Relaxed structures: amorphous Sc2Zr2O7 on 4H-SiC

The learned potential PET-MAD made the insulator by melting and quenching. DFT then relaxed each cell, the stacks only partly.

A periodic stack with two interfaces, and hydrogen caps where the channel is cut (C120H24O75Sc18Si120Zr18), relaxed in r2SCAN:
375
Lattice="9.2284 5.328 0 -9.2284 5.328 0 0 0 43.744" pbc="T T T"
Si 4.649 2.687 0.028
Si -9.193 5.316 0.021
Si -0.025 5.325 -0.002
Si 6.219 5.316 0.045
Si 1.548 7.965 0.015
Si 4.593 8.003 -0.002
C 1.552 4.434 0.542
C -3.061 1.786 0.576
C 0.025 1.778 0.595
C -7.654 4.422 0.616
C -4.608 4.439 0.637
C -1.526 4.416 0.621
C 4.641 4.456 0.625
C -6.127 7.102 0.596
C -3.054 7.088 0.582
C 0.005 7.096 0.618
C 3.086 7.085 0.625
C -1.499 9.741 0.641
Si -3.071 1.781 2.495
Si 0.003 1.781 2.495
Si -7.681 4.435 2.511
Si -4.614 4.441 2.517
Si -1.536 4.432 2.508
Si 1.54 4.438 2.481
Si 4.616 4.446 2.516
Si -6.15 7.101 2.502
Si -3.069 7.1 2.496
Si -0.002 7.104 2.508
Si 3.078 7.097 2.512
Si -1.53 9.757 2.516
C -1.538 0.888 3.142
C 1.538 0.888 3.142
C -6.152 3.552 3.142
C -3.076 3.552 3.142
C 0 3.552 3.142
C 3.076 3.552 3.142
C 6.152 3.552 3.142
C -4.614 6.216 3.142
C -1.538 6.216 3.142
C 1.538 6.216 3.142
C 4.614 6.216 3.142
C 0 8.88 3.142
Si -1.538 0.888 5.036
Si 1.538 0.888 5.036
Si -6.152 3.552 5.036
Si -3.076 3.552 5.036
Si 0 3.552 5.036
Si 3.076 3.552 5.036
Si 6.152 3.552 5.036
Si -4.614 6.216 5.036
Si -1.538 6.216 5.036
Si 1.538 6.216 5.036
Si 4.614 6.216 5.036
Si 0 8.88 5.036
C -3.076 1.776 5.666
C 0 1.776 5.666
C 3.076 1.776 5.666
C -7.69 4.44 5.666
C -4.614 4.44 5.666
C -1.538 4.44 5.666
C 1.538 4.44 5.666
C 4.614 4.44 5.666
C 7.69 4.44 5.666
C -3.076 7.104 5.666
C 0 7.104 5.666
C 3.076 7.104 5.666
Si -3.076 1.776 7.554
Si 0 1.776 7.554
Si 3.076 1.776 7.554
Si -7.69 4.44 7.554
Si -4.614 4.44 7.554
Si -1.538 4.44 7.554
Si 1.538 4.44 7.554
Si 4.614 4.44 7.554
Si 7.69 4.44 7.554
Si -3.076 7.104 7.554
Si 0 7.104 7.554
Si 3.076 7.104 7.554
C 0 0 8.178
C -4.614 2.664 8.178
C -1.538 2.664 8.178
C 1.538 2.664 8.178
C 4.614 2.664 8.178
C -6.152 5.328 8.178
C -3.076 5.328 8.178
C 0 5.328 8.178
C 3.076 5.328 8.178
C 6.152 5.328 8.178
C -1.538 7.992 8.178
C 1.538 7.992 8.178
Si 0 0 10.071
Si -4.614 2.664 10.071
Si -1.538 2.664 10.071
Si 1.538 2.664 10.071
Si 4.614 2.664 10.071
Si -6.152 5.328 10.071
Si -3.076 5.328 10.071
Si 0 5.328 10.071
Si 3.076 5.328 10.071
Si 6.152 5.328 10.071
Si -1.538 7.992 10.071
Si 1.538 7.992 10.071
C -3.076 1.776 10.702
C 0 1.776 10.702
C 3.076 1.776 10.702
C -7.69 4.44 10.702
C -4.614 4.44 10.702
C -1.538 4.44 10.702
C 1.538 4.44 10.702
C 4.614 4.44 10.702
C 7.69 4.44 10.702
C -3.076 7.104 10.702
C 0 7.104 10.702
C 3.076 7.104 10.702
H -3.076 1.776 11.772
H 0 1.776 11.772
H 3.076 1.776 11.772
H -7.69 4.44 11.772
H -4.614 4.44 11.772
H -1.538 4.44 11.772
H 1.538 4.44 11.772
H 4.614 4.44 11.772
H 7.69 4.44 11.772
H -3.076 7.104 11.772
H 0 7.104 11.772
H 3.076 7.104 11.772
H -3.076 1.776 15.632
H 0 1.776 15.632
H 3.076 1.776 15.632
H -7.69 4.44 15.632
H -4.614 4.44 15.632
H -1.538 4.44 15.632
H 1.538 4.44 15.632
H 4.614 4.44 15.632
H 7.69 4.44 15.632
H -3.076 7.104 15.632
H 0 7.104 15.632
H 3.076 7.104 15.632
C -3.076 1.776 16.702
C 0 1.776 16.702
C 3.076 1.776 16.702
C -7.69 4.44 16.702
C -4.614 4.44 16.702
C -1.538 4.44 16.702
C 1.538 4.44 16.702
C 4.614 4.44 16.702
C 7.69 4.44 16.702
C -3.076 7.104 16.702
C 0 7.104 16.702
C 3.076 7.104 16.702
Si 0 0 17.333
Si -4.614 2.664 17.333
Si -1.538 2.664 17.333
Si 1.538 2.664 17.333
Si 4.614 2.664 17.333
Si -6.152 5.328 17.333
Si -3.076 5.328 17.333
Si 0 5.328 17.333
Si 3.076 5.328 17.333
Si 6.152 5.328 17.333
Si -1.538 7.992 17.333
Si 1.538 7.992 17.333
C 0 0 19.227
C -4.614 2.664 19.227
C -1.538 2.664 19.227
C 1.538 2.664 19.227
C 4.614 2.664 19.227
C -6.152 5.328 19.227
C -3.076 5.328 19.227
C 0 5.328 19.227
C 3.076 5.328 19.227
C 6.152 5.328 19.227
C -1.538 7.992 19.227
C 1.538 7.992 19.227
Si -3.076 1.776 19.85
Si 0 1.776 19.85
Si 3.076 1.776 19.85
Si -7.69 4.44 19.85
Si -4.614 4.44 19.85
Si -1.538 4.44 19.85
Si 1.538 4.44 19.85
Si 4.614 4.44 19.85
Si 7.69 4.44 19.85
Si -3.076 7.104 19.85
Si 0 7.104 19.85
Si 3.076 7.104 19.85
C -3.076 1.776 21.738
C 0 1.776 21.738
C 3.076 1.776 21.738
C -7.69 4.44 21.738
C -4.614 4.44 21.738
C -1.538 4.44 21.738
C 1.538 4.44 21.738
C 4.614 4.44 21.738
C 7.69 4.44 21.738
C -3.076 7.104 21.738
C 0 7.104 21.738
C 3.076 7.104 21.738
Si -1.538 0.888 22.369
Si 1.538 0.888 22.369
Si -6.152 3.552 22.369
Si -3.076 3.552 22.369
Si 0 3.552 22.369
Si 3.076 3.552 22.369
Si 6.152 3.552 22.369
Si -4.614 6.216 22.369
Si -1.538 6.216 22.369
Si 1.538 6.216 22.369
Si 4.614 6.216 22.369
Si 0 8.88 22.369
C -1.538 0.888 24.262
C 1.538 0.888 24.262
C -6.152 3.552 24.262
C -3.076 3.552 24.262
C 0 3.552 24.262
C 3.076 3.552 24.262
C 6.152 3.552 24.262
C -4.614 6.216 24.262
C -1.538 6.216 24.262
C 1.538 6.216 24.262
C 4.614 6.216 24.262
C 0 8.88 24.262
Si -0.009 1.775 24.899
Si 3.072 1.78 24.899
Si -7.691 4.442 24.891
Si -4.615 4.445 24.896
Si -1.536 4.442 24.9
Si 1.535 4.44 24.903
Si 4.608 4.438 24.928
Si 7.686 4.439 24.892
Si -3.082 7.105 24.904
Si -0.001 7.098 24.897
Si 3.074 7.103 24.891
Si 6.145 7.101 24.894
C -0.043 1.778 26.796
C 3.045 1.791 26.785
C -1.545 4.45 26.801
C 1.524 4.44 26.797
C 7.669 4.435 26.782
C -7.705 4.45 26.798
C -4.627 4.459 26.791
C -3.098 7.113 26.803
C -0.01 7.1 26.805
C 3.057 7.11 26.772
C 6.113 7.099 26.774
C 4.586 4.438 26.868
Si -1.605 2.663 27.403
Si 1.501 2.663 27.435
Si -3.089 5.337 27.412
Si 0.006 5.321 27.436
Si 6.137 5.333 27.434
Si 9.19 5.331 27.389
Si -6.159 5.359 27.389
Si 3.037 5.35 27.449
Si -1.557 7.996 27.409
Si 1.532 7.992 27.378
Si 4.582 8 27.417
Si 4.576 2.643 27.478
O -4.678 2.736 29.026
O -1.723 2.718 29.047
O 1.369 2.672 29.054
O -3.026 5.333 29.08
O 0.013 5.326 29.144
O 6.269 5.34 29.064
O -6.219 5.409 29.056
O 2.863 5.501 29.075
O -4.728 7.795 29.102
O -1.529 7.919 29.058
O 1.546 8.033 29.057
O -0.045 10.577 29.058
Sc -0.132 3.189 30.201
Zr -7.675 4.529 30.218
Zr -1.593 6.324 30.289
Sc -3.483 3.489 30.373
Zr 1.949 6.481 30.513
Zr 7.469 5.205 30.612
Zr -5.183 6.703 30.718
O -1.642 4.399 31.259
O -0.213 9.393 31.335
O -0.855 1.503 31.376
O -4.791 4.786 31.395
O -3.122 6.994 31.39
O -7.262 6.11 31.48
O 2.188 8.39 31.563
O 0.037 6.588 31.698
O 5.15 7.602 31.838
O 0.882 3.513 31.985
O 3.051 5.687 31.969
O 3.896 2.81 32.18
O 6.255 4.689 32.193
Zr 0.583 1.419 32.897
Sc -3.28 8.12 32.993
Zr 0.374 8.365 33.044
Zr -5.443 3.596 33.071
Zr 2.533 4.063 33.096
Zr -0.834 4.61 33.179
Sc 5.105 6.161 33.177
O 0.247 10.374 33.888
O -0.881 2.737 34.057
O -5.753 5.254 34.054
O -2.109 5.753 34.081
O 1.991 7.868 34.076
O 0.883 5.054 34.163
O -1.339 8.27 34.153
O 1.856 2.371 34.285
O -4.181 2.614 34.333
O 3.628 5.152 34.541
O -4.309 7.902 34.711
O 6.298 5.649 34.964
Sc 8.152 4.739 35.541
Zr -5.754 6.594 35.524
Sc -2.569 2.418 35.647
Sc 1.866 6.308 35.607
Sc -1.793 6.854 35.769
Sc 0.348 2.967 35.877
Zr 4.959 4.375 35.975
O -0.849 1.275 36.4
O -1.392 4.082 36.436
O 0.032 6.715 36.586
O -2.486 8.818 36.624
O 1.827 1.665 36.797
O 1.489 4.515 36.813
O -4.948 5.356 36.827
O 2.522 7.529 37.04
O 4.121 2.753 37.108
O 0.216 9.613 37.05
O -3.628 2.783 37.3
O 4.23 5.289 37.559
O -2.411 6.314 37.653
Sc -0.44 4.921 38.042
Zr 0.437 0.681 38.126
Zr -3.625 4.67 38.088
Sc 0.893 7.974 38.095
Zr 2.384 3.306 38.204
O 0.2 2.866 38.284
Sc 4.101 7.16 38.271
Sc -3.454 7.972 38.392
O 2.034 1.545 39.496
O -0.2 6.614 39.526
O -4.829 3.829 39.551
O -1.958 4.337 39.593
O 2.47 7.239 39.639
O 0.963 9.498 39.595
O -0.752 0.927 39.74
O 3.94 3.413 39.656
O 6.604 3.877 39.743
O 1.356 4.359 39.772
O -3.902 6.455 39.788
O 5.304 6.61 39.943
Sc 0.162 2.584 40.529
Zr 5.05 4.831 40.721
Sc -0.838 9.745 40.728
Sc -3.23 3.049 40.834
Zr 1.407 6.026 40.836
Sc -1.92 6.172 40.79
Zr -5.631 6.992 40.812
Sc 2.703 8.964 40.752
O 1.651 2.549 42.012
O -1.475 2.679 42.004
O -6.088 5.341 42.043
O 3.162 5.356 42.01
O -1.486 7.925 42.014
O -4.758 2.802 42.113
O 4.628 2.822 42.124
O -3.039 5.15 42.099
O -0.135 5.397 42.08
O 1.577 7.857 42.103
O 6.351 5.239 42.16
O -9.129 5.287 42.163
Si 1.567 2.639 43.663
Si -1.503 2.653 43.672
Si -6.127 5.318 43.733
Si -3.066 5.285 43.736
Si 3.113 5.328 43.692
Si -1.514 7.979 43.67

A periodic stack with two interfaces, and hydrogen caps where the channel is cut (C120H24O75Sc18Si120Zr18), relaxed in r2SCAN:
375
Lattice="9.2284 5.328 0 -9.2284 5.328 0 0 0 43.907" pbc="T T T"
Si -6.146 5.293 0.046
Si -3.075 5.288 -0.003
Si 3.098 5.281 0.001
Si 6.175 5.302 0.015
Si -4.638 7.949 0.021
Si -1.544 7.975 0.011
Si 1.541 7.962 0.005
C 0.007 1.75 0.597
C -4.602 4.4 0.619
C -1.533 4.404 0.586
C 1.534 4.432 0.615
C 4.636 4.402 0.627
C -6.174 7.083 0.623
C -3.082 7.067 0.618
C -0.004 7.08 0.604
C 3.071 7.07 0.63
C 6.15 7.08 0.615
C -1.518 9.749 0.623
C 1.544 9.737 0.634
Si 0.001 1.772 2.498
Si 3.069 1.775 2.512
Si -4.609 4.431 2.513
Si -1.536 4.432 2.498
Si 1.535 4.44 2.502
Si 4.619 4.433 2.513
Si -3.078 7.096 2.512
Si 0.001 7.098 2.504
Si 3.075 7.098 2.512
Si 6.151 7.1 2.508
Si -1.533 9.765 2.512
Si 1.537 9.762 2.517
C -1.538 0.888 3.142
C 1.538 0.888 3.142
C -6.152 3.552 3.142
C -3.076 3.552 3.142
C 0 3.552 3.142
C 3.076 3.552 3.142
C 6.152 3.552 3.142
C -4.614 6.216 3.142
C -1.538 6.216 3.142
C 1.538 6.216 3.142
C 4.614 6.216 3.142
C 0 8.88 3.142
Si -1.538 0.888 5.036
Si 1.538 0.888 5.036
Si -6.152 3.552 5.036
Si -3.076 3.552 5.036
Si 0 3.552 5.036
Si 3.076 3.552 5.036
Si 6.152 3.552 5.036
Si -4.614 6.216 5.036
Si -1.538 6.216 5.036
Si 1.538 6.216 5.036
Si 4.614 6.216 5.036
Si 0 8.88 5.036
C -3.076 1.776 5.666
C 0 1.776 5.666
C 3.076 1.776 5.666
C -7.69 4.44 5.666
C -4.614 4.44 5.666
C -1.538 4.44 5.666
C 1.538 4.44 5.666
C 4.614 4.44 5.666
C 7.69 4.44 5.666
C -3.076 7.104 5.666
C 0 7.104 5.666
C 3.076 7.104 5.666
Si -3.076 1.776 7.554
Si 0 1.776 7.554
Si 3.076 1.776 7.554
Si -7.69 4.44 7.554
Si -4.614 4.44 7.554
Si -1.538 4.44 7.554
Si 1.538 4.44 7.554
Si 4.614 4.44 7.554
Si 7.69 4.44 7.554
Si -3.076 7.104 7.554
Si 0 7.104 7.554
Si 3.076 7.104 7.554
C 0 0 8.178
C -4.614 2.664 8.178
C -1.538 2.664 8.178
C 1.538 2.664 8.178
C 4.614 2.664 8.178
C -6.152 5.328 8.178
C -3.076 5.328 8.178
C 0 5.328 8.178
C 3.076 5.328 8.178
C 6.152 5.328 8.178
C -1.538 7.992 8.178
C 1.538 7.992 8.178
Si 0 0 10.071
Si -4.614 2.664 10.071
Si -1.538 2.664 10.071
Si 1.538 2.664 10.071
Si 4.614 2.664 10.071
Si -6.152 5.328 10.071
Si -3.076 5.328 10.071
Si 0 5.328 10.071
Si 3.076 5.328 10.071
Si 6.152 5.328 10.071
Si -1.538 7.992 10.071
Si 1.538 7.992 10.071
C -3.076 1.776 10.702
C 0 1.776 10.702
C 3.076 1.776 10.702
C -7.69 4.44 10.702
C -4.614 4.44 10.702
C -1.538 4.44 10.702
C 1.538 4.44 10.702
C 4.614 4.44 10.702
C 7.69 4.44 10.702
C -3.076 7.104 10.702
C 0 7.104 10.702
C 3.076 7.104 10.702
H -3.076 1.776 11.772
H 0 1.776 11.772
H 3.076 1.776 11.772
H -7.69 4.44 11.772
H -4.614 4.44 11.772
H -1.538 4.44 11.772
H 1.538 4.44 11.772
H 4.614 4.44 11.772
H 7.69 4.44 11.772
H -3.076 7.104 11.772
H 0 7.104 11.772
H 3.076 7.104 11.772
H -3.076 1.776 15.632
H 0 1.776 15.632
H 3.076 1.776 15.632
H -7.69 4.44 15.632
H -4.614 4.44 15.632
H -1.538 4.44 15.632
H 1.538 4.44 15.632
H 4.614 4.44 15.632
H 7.69 4.44 15.632
H -3.076 7.104 15.632
H 0 7.104 15.632
H 3.076 7.104 15.632
C -3.076 1.776 16.702
C 0 1.776 16.702
C 3.076 1.776 16.702
C -7.69 4.44 16.702
C -4.614 4.44 16.702
C -1.538 4.44 16.702
C 1.538 4.44 16.702
C 4.614 4.44 16.702
C 7.69 4.44 16.702
C -3.076 7.104 16.702
C 0 7.104 16.702
C 3.076 7.104 16.702
Si 0 0 17.333
Si -4.614 2.664 17.333
Si -1.538 2.664 17.333
Si 1.538 2.664 17.333
Si 4.614 2.664 17.333
Si -6.152 5.328 17.333
Si -3.076 5.328 17.333
Si 0 5.328 17.333
Si 3.076 5.328 17.333
Si 6.152 5.328 17.333
Si -1.538 7.992 17.333
Si 1.538 7.992 17.333
C 0 0 19.227
C -4.614 2.664 19.227
C -1.538 2.664 19.227
C 1.538 2.664 19.227
C 4.614 2.664 19.227
C -6.152 5.328 19.227
C -3.076 5.328 19.227
C 0 5.328 19.227
C 3.076 5.328 19.227
C 6.152 5.328 19.227
C -1.538 7.992 19.227
C 1.538 7.992 19.227
Si -3.076 1.776 19.85
Si 0 1.776 19.85
Si 3.076 1.776 19.85
Si -7.69 4.44 19.85
Si -4.614 4.44 19.85
Si -1.538 4.44 19.85
Si 1.538 4.44 19.85
Si 4.614 4.44 19.85
Si 7.69 4.44 19.85
Si -3.076 7.104 19.85
Si 0 7.104 19.85
Si 3.076 7.104 19.85
C -3.076 1.776 21.738
C 0 1.776 21.738
C 3.076 1.776 21.738
C -7.69 4.44 21.738
C -4.614 4.44 21.738
C -1.538 4.44 21.738
C 1.538 4.44 21.738
C 4.614 4.44 21.738
C 7.69 4.44 21.738
C -3.076 7.104 21.738
C 0 7.104 21.738
C 3.076 7.104 21.738
Si -1.538 0.888 22.369
Si 1.538 0.888 22.369
Si -6.152 3.552 22.369
Si -3.076 3.552 22.369
Si 0 3.552 22.369
Si 3.076 3.552 22.369
Si 6.152 3.552 22.369
Si -4.614 6.216 22.369
Si -1.538 6.216 22.369
Si 1.538 6.216 22.369
Si 4.614 6.216 22.369
Si 0 8.88 22.369
C -1.538 0.888 24.262
C 1.538 0.888 24.262
C -6.152 3.552 24.262
C -3.076 3.552 24.262
C 0 3.552 24.262
C 3.076 3.552 24.262
C 6.152 3.552 24.262
C -4.614 6.216 24.262
C -1.538 6.216 24.262
C 1.538 6.216 24.262
C 4.614 6.216 24.262
C 0 8.88 24.262
Si -3.069 1.775 24.893
Si 0 1.78 24.895
Si 3.071 1.779 24.897
Si -7.69 4.448 24.886
Si -4.611 4.439 24.884
Si -1.536 4.45 24.89
Si 1.536 4.445 24.908
Si 4.608 4.436 24.884
Si -3.084 7.116 24.908
Si -0.005 7.104 24.894
Si 3.076 7.108 24.887
Si -1.527 9.768 24.9
C -3.057 1.779 26.791
C -0.005 1.815 26.792
C 3.053 1.792 26.789
C -4.597 4.448 26.769
C -7.682 4.479 26.771
C -1.537 4.487 26.786
C 1.534 4.473 26.829
C 4.595 4.453 26.765
C -0.009 7.125 26.778
C 3.074 7.137 26.778
C -3.106 7.152 26.819
C -1.506 9.781 26.797
Si 0.024 0.046 27.427
Si -4.599 2.674 27.397
Si -1.535 2.719 27.388
Si 1.527 2.69 27.442
Si -6.127 5.337 27.386
Si 6.161 5.297 27.358
Si -3.084 5.369 27.372
Si 3.085 5.373 27.388
Si 1.523 8.035 27.355
Si 4.552 2.698 27.45
Si -0.006 5.38 27.451
Si -1.538 8.009 27.461
O -1.451 2.885 29.049
O 6.101 5.117 28.975
O -6.015 5.308 29.021
O -3.09 5.414 29.031
O 4.716 7.895 29.023
O 1.462 8.128 28.983
O 0.16 0.188 29.079
O 4.33 2.692 29.115
O 1.472 2.751 29.107
O 3.158 5.409 29.059
O -0.069 5.465 29.122
O -1.524 7.981 29.086
Sc -7.43 4.602 30.336
Zr 5.114 6.421 30.299
Zr -0.185 1.862 30.435
Zr -4.482 6.341 30.426
Zr 2.814 3.989 30.49
Zr -1.728 4.61 30.476
Zr 0.663 7.061 30.562
Sc -2.15 9.205 30.588
O 7.114 6.104 30.923
O -0.189 8.783 31.148
O 4.557 4.687 31.31
O -3.4 7.709 31.427
O 2.336 8.332 31.368
O -3.499 4.827 31.503
O 1.959 5.657 31.52
O -6.138 6.09 31.457
O 1.247 3.141 31.568
O 0.578 0.517 31.744
O -1.331 3.072 31.692
O -0.644 5.801 31.658
O 4.981 7.368 32.111
O 7.248 4.307 32.798
Sc 6.814 6.519 32.922
Sc 2.811 7.103 32.925
Zr 1.949 1.726 33.031
Sc 5.295 3.523 33.141
Zr 0.104 9.542 33.14
O 3.45 2.908 33.213
Zr 0.591 4.867 33.243
Zr -3.991 3.935 33.348
O 0.918 7.711 33.459
O -7.418 5.28 33.996
O 0.634 3.016 34.199
O 2.061 5.679 34.245
O -0.954 0.768 34.253
O 5.498 5.535 34.304
O -2.656 2.864 34.358
O -3.847 5.53 34.402
O 3.782 8.19 34.398
O -0.731 5.632 34.604
O -3.048 8.21 34.939
O -0.24 9.169 35.169
Zr 7.131 4.653 35.404
Zr -2.421 6.343 35.568
Sc 0.822 7.054 35.593
Zr -0.734 2.386 35.668
Zr 4.897 7.061 35.798
Sc -7.666 4.978 35.973
O 6.784 6.634 36.526
O 0.374 1.1 36.728
O -0.815 7.185 36.766
O 1.327 5.678 37.06
O 4.34 5.657 37.085
O 1.412 8.631 37.113
O -4.397 3.156 37.248
O -0.895 3.647 37.176
O -2.634 5.511 37.331
O -6.393 5.672 37.254
O 7.164 4.24 37.361
Sc -0.431 5.569 37.985
Sc -2.687 3.694 38.23
Zr -0.396 8.807 38.23
Sc 2.754 4.957 38.31
Sc 6.007 5.641 38.423
Sc -5.749 4.206 38.454
Sc 1.474 1.347 38.586
O 2.064 3.228 38.961
O -0.533 7.227 39.412
O 0.442 10.202 39.424
O -2.733 1.954 39.598
O -4.024 4.466 39.719
O 4.462 4.97 39.663
O -1.177 4.607 39.832
O -6.379 5.782 39.849
O 0.038 2.063 39.928
O 7.106 4.562 39.853
O 1.629 5.56 39.902
O 2.68 8.365 39.865
O -3.285 7.28 40.213
Zr 0.762 3.783 40.653
Sc -1.156 0.776 40.839
Zr -1.546 6.406 40.931
Zr 5.543 3.883 40.962
Sc -7.523 4.436 41.022
Sc -4.774 6.078 40.959
Sc -3.172 3.257 41.121
Sc 2.775 6.782 41.078
O -1.579 2.527 42.218
O 1.487 2.807 42.245
O -3.081 5.235 42.203
O -0.096 5.326 42.201
O 4.565 7.875 42.233
O 0.102 10.588 42.24
O -6.096 5.241 42.323
O 3.186 5.255 42.295
O 6.274 5.278 42.273
O -4.674 7.879 42.28
O -1.617 7.927 42.279
O 1.595 7.984 42.263
Si -1.532 2.611 43.878
Si 1.531 2.669 43.867
Si 0 5.306 43.865
Si 4.594 7.937 43.894
Si 0.026 10.624 43.891
